Relaxed surfaces of AsMo5Ba6O24 (P-1)

Miller indices refer to the conventional cell with roughly a = 12.5 Å, b = 15.8 Å, c = 7.5 Å, alpha = 90.0°, beta = 119.9°, gamma = 108.4°. A slab's termination, or an adsorbate's site, needn't be the most stable one. Unless it was free, the lattice is the bulk crystal's, which may come from another functional.

A (001) slab with H added as an adsorbate (4 As, 24 Ba, 1 H, 20 Mo and 96 O atoms, net moment 3 μB), relaxed in r2SCAN with the first 48 atoms held:
145
Lattice="12.504 0 0 -4.9693 15.0404 0 0 0 27.4023" pbc="T T F"
O 2.023 2.36 6.748
O 9.499 4.947 6.749
O 4.276 10.162 6.748
O 11.624 0.248 6.799
O 1.66 5.207 6.773
O 4.442 7.279 6.789
O 9.173 7.793 6.809
O -0.484 9.864 6.798
O 6.955 12.438 6.778
O -0.768 12.716 6.762
O 2.148 14.825 6.873
O 7.321 2.622 6.978
Ba 3.114 0.023 7.626
Ba 10.45 2.558 7.656
Ba 0.63 7.554 7.707
Ba 8.073 10.121 7.736
Ba 3.146 12.519 7.678
As 6.883 1.14 7.79
Mo 1.823 3.774 7.766
Ba 5.617 4.994 7.761
Mo 9.344 6.351 7.786
Mo 4.385 8.737 7.763
Mo -0.624 11.303 7.789
Mo 6.826 13.857 7.796
O 5.347 1.314 8.436
O 0.293 3.624 8.692
O 3.33 3.93 8.733
O 7.832 6.167 8.737
O -1.634 6.453 8.726
O 2.877 8.702 8.739
O 5.934 8.817 8.653
O -2.14 11.206 8.741
O 0.901 11.433 8.729
O 5.306 13.704 8.746
O -4.14 13.975 8.709
O 8.188 1.447 8.859
O 2.088 1.324 9.786
O 11.576 1.255 9.823
O 9.543 3.833 9.845
O 4.587 6.347 9.839
O 9.13 8.744 9.828
O -0.82 13.822 9.793
O 2.159 13.804 9.846
O 6.551 3.817 9.948
O 1.609 6.25 9.864
O -0.389 8.874 9.853
O 4.293 11.193 9.939
O 7.135 11.388 9.92
Mo 0.59 1.297 10.749
Ba 4.358 2.496 10.821
Mo 3.106 6.285 10.822
Mo -1.89 8.811 10.806
As 5.736 11.454 10.826
Mo 0.652 13.804 10.788
Ba 9.346 0.024 10.909
Mo 8.078 3.812 10.856
Ba -0.673 5.037 10.855
Ba 6.85 7.571 10.859
Ba 1.895 10.062 10.888
Ba -3.122 12.599 10.896
O 5.635 0.248 11.744
O 5.53 9.971 11.7
O 0.628 2.739 11.777
O 3.141 4.823 11.817
O 8.101 5.275 11.848
O -1.872 7.361 11.819
O 3.088 7.738 11.831
O -1.943 10.257 11.821
O 0.611 12.361 11.808
O 5.626 12.809 11.786
O -4.34 14.911 11.782
O 8.12 2.367 11.872
O 10.629 1.095 13.093
O 5.609 3.605 13.056
O 10.567 4 13.084
O 0.61 6.084 13.071
O 5.545 6.52 13.073
O 8.054 8.613 13.111
O 0.598 8.985 13.069
O 3.051 11.123 13.14
O 8.032 11.482 13.097
O -1.929 13.588 13.143
O 3.087 14.036 13.082
O 3.165 1.384 13.215
Ba 6.782 1.281 14.013
Ba 1.833 3.769 14.036
Ba 9.353 6.32 14.043
Ba -0.638 11.318 14.031
Ba 6.851 13.805 14.008
Mo 10.57 2.55 14.096
Mo 5.581 5.058 14.064
Mo 0.61 7.536 14.08
Ba 4.296 8.849 14.06
Mo 8.075 10.059 14.132
Mo 3.07 12.597 14.109
As -2.028 14.948 14.095
O 4.382 0.171 14.988
O 9.07 2.51 15.05
O 4.098 4.994 15.045
O 7.067 5.108 15.039
O -0.884 7.507 15.05
O 2.116 7.538 15.025
O -3.43 15.036 14.997
O -0.458 2.624 15.081
O 6.575 10.028 15.092
O -2.912 10.118 15.064
O 1.562 12.627 15.051
O 4.555 12.625 15.085
O 0.843 5.184 16.146
O 0.424 9.902 16.144
O 10.822 0.169 16.162
O 5.813 2.635 16.154
O 10.304 4.963 16.24
O 5.315 7.442 16.176
O 8.351 7.748 16.175
O 3.264 10.182 16.237
O 7.836 12.422 16.187
O -1.616 12.73 16.174
O 2.812 14.995 16.19
O 2.756 2.558 16.291
As 1.797 10.237 17.043
Mo 9.311 0.074 17.121
Mo -0.647 5.061 17.135
Mo 6.834 7.603 17.121
Mo -3.14 12.565 17.114
Ba 0.591 1.267 17.177
Mo 4.323 2.583 17.153
Ba 8.043 3.813 17.198
Ba 3.104 6.273 17.151
Ba -1.834 8.824 17.188
Ba 5.522 11.344 17.228
Ba 0.594 13.839 17.236
O 9.187 1.513 18.114
O -0.472 3.632 18.13
O 4.312 4.031 18.146
O 7.006 6.175 18.121
O -0.726 6.495 18.146
O 1.929 8.793 18.149
O 6.648 9.022 18.134
O -2.954 11.134 18.11
O 1.61 11.533 18.065
O 4.477 13.694 18.141
O -3.301 13.981 18.132
O 4.437 1.148 18.152
H 1.847 9.137 19.046

A (001) slab (4 As, 24 Ba, 20 Mo and 96 O atoms, net moment 4 μB), relaxed in r2SCAN with the first 48 atoms held:
144
Lattice="12.504 0 0 -4.9693 15.0404 0 0 0 27.4023" pbc="T T F"
O 2.023 2.36 6.748
O 9.499 4.947 6.749
O 4.276 10.162 6.748
O 11.624 0.248 6.799
O 1.66 5.207 6.773
O 4.442 7.279 6.789
O 9.173 7.793 6.809
O -0.484 9.864 6.798
O 6.955 12.438 6.778
O -0.768 12.716 6.762
O 2.148 14.825 6.873
O 7.321 2.622 6.978
Ba 3.114 0.023 7.626
Ba 10.45 2.558 7.656
Ba 0.63 7.554 7.707
Ba 8.073 10.121 7.736
Ba 3.146 12.519 7.678
As 6.883 1.14 7.79
Mo 1.823 3.774 7.766
Ba 5.617 4.994 7.761
Mo 9.344 6.351 7.786
Mo 4.385 8.737 7.763
Mo -0.624 11.303 7.789
Mo 6.826 13.857 7.796
O 5.347 1.314 8.436
O 0.293 3.624 8.692
O 3.33 3.93 8.733
O 7.832 6.167 8.737
O -1.634 6.453 8.726
O 2.877 8.702 8.739
O 5.934 8.817 8.653
O -2.14 11.206 8.741
O 0.901 11.433 8.729
O 5.306 13.704 8.746
O -4.14 13.975 8.709
O 8.188 1.447 8.859
O 2.088 1.324 9.786
O 11.576 1.255 9.823
O 9.543 3.833 9.845
O 4.587 6.347 9.839
O 9.13 8.744 9.828
O -0.82 13.822 9.793
O 2.159 13.804 9.846
O 6.551 3.817 9.948
O 1.609 6.25 9.864
O -0.389 8.874 9.853
O 4.293 11.193 9.939
O 7.135 11.388 9.92
Mo 0.59 1.297 10.75
Ba 4.357 2.502 10.823
Mo 3.105 6.288 10.822
Mo -1.891 8.813 10.805
As 5.736 11.45 10.826
Mo 0.652 13.806 10.787
Ba 9.346 0.024 10.913
Mo 8.078 3.812 10.857
Ba -0.678 5.032 10.852
Ba 6.852 7.568 10.865
Ba 1.9 10.061 10.887
Ba -3.129 12.602 10.889
O 5.638 0.25 11.743
O 5.533 9.967 11.701
O 0.63 2.74 11.776
O 3.14 4.828 11.818
O 8.103 5.275 11.848
O -1.877 7.364 11.82
O 3.09 7.74 11.833
O -1.951 10.264 11.813
O 0.621 12.361 11.807
O 5.627 12.802 11.792
O -4.34 14.91 11.784
O 8.116 2.366 11.872
O 0.569 8.988 13.033
O 10.637 1.089 13.09
O 5.596 3.613 13.068
O 10.563 3.989 13.084
O 0.583 6.079 13.055
O 5.546 6.525 13.086
O 8.056 8.614 13.126
O 8.057 11.483 13.119
O -1.912 13.589 13.112
O 3.095 14.034 13.097
O 3.154 1.384 13.204
O 3.049 11.104 13.158
Ba 6.784 1.292 14.017
Ba 1.834 3.785 14.039
Mo 0.607 7.541 14.047
Ba -0.66 11.329 13.992
Ba 6.846 13.792 14.013
Mo 10.576 2.54 14.098
Mo 5.58 5.064 14.08
Ba 9.364 6.321 14.051
Ba 4.328 8.851 14.08
Mo 3.066 12.588 14.115
As -2.018 14.94 14.078
Mo 8.095 10.056 14.153
O 4.395 0.154 14.964
O 7.077 5.103 15.039
O 2.133 7.537 14.955
O -3.417 15.002 14.985
O 9.075 2.479 15.05
O -0.444 2.608 15.075
O 4.098 5.005 15.063
O -0.857 7.521 15.058
O 6.598 10.027 15.117
O -2.89 10.098 15.08
O 1.56 12.588 15.058
O 4.539 12.573 15.108
O 0.497 9.906 16.051
O 10.824 0.148 16.162
O 5.807 2.651 16.162
O 10.319 4.901 16.179
O 0.854 5.186 16.166
O 5.355 7.422 16.169
O 8.391 7.728 16.209
O 7.856 12.418 16.191
O -1.589 12.688 16.161
O 2.814 14.962 16.175
O 2.751 2.534 16.251
O 3.341 10.044 16.458
Mo 9.308 0.051 17.115
Mo 4.301 2.613 17.14
Mo -0.657 5.003 17.117
Ba 3.07 6.355 17.142
Mo 6.862 7.578 17.136
As 1.808 10.21 17.112
Mo -3.112 12.536 17.108
Ba 0.611 1.231 17.168
Ba 8.056 3.799 17.196
Ba -1.771 8.794 17.246
Ba 0.574 13.868 17.228
Ba 5.57 11.33 17.275
O 1.381 8.727 17.924
O 1.576 11.564 18.032
O 9.169 1.49 18.106
O -0.486 3.561 18.095
O 4.245 4.071 18.116
O 7.024 6.146 18.13
O -2.943 11.105 18.105
O 4.482 13.678 18.14
O -3.244 13.955 18.125
O 4.412 1.187 18.154
O -0.812 6.408 18.153
O 6.661 8.992 18.153
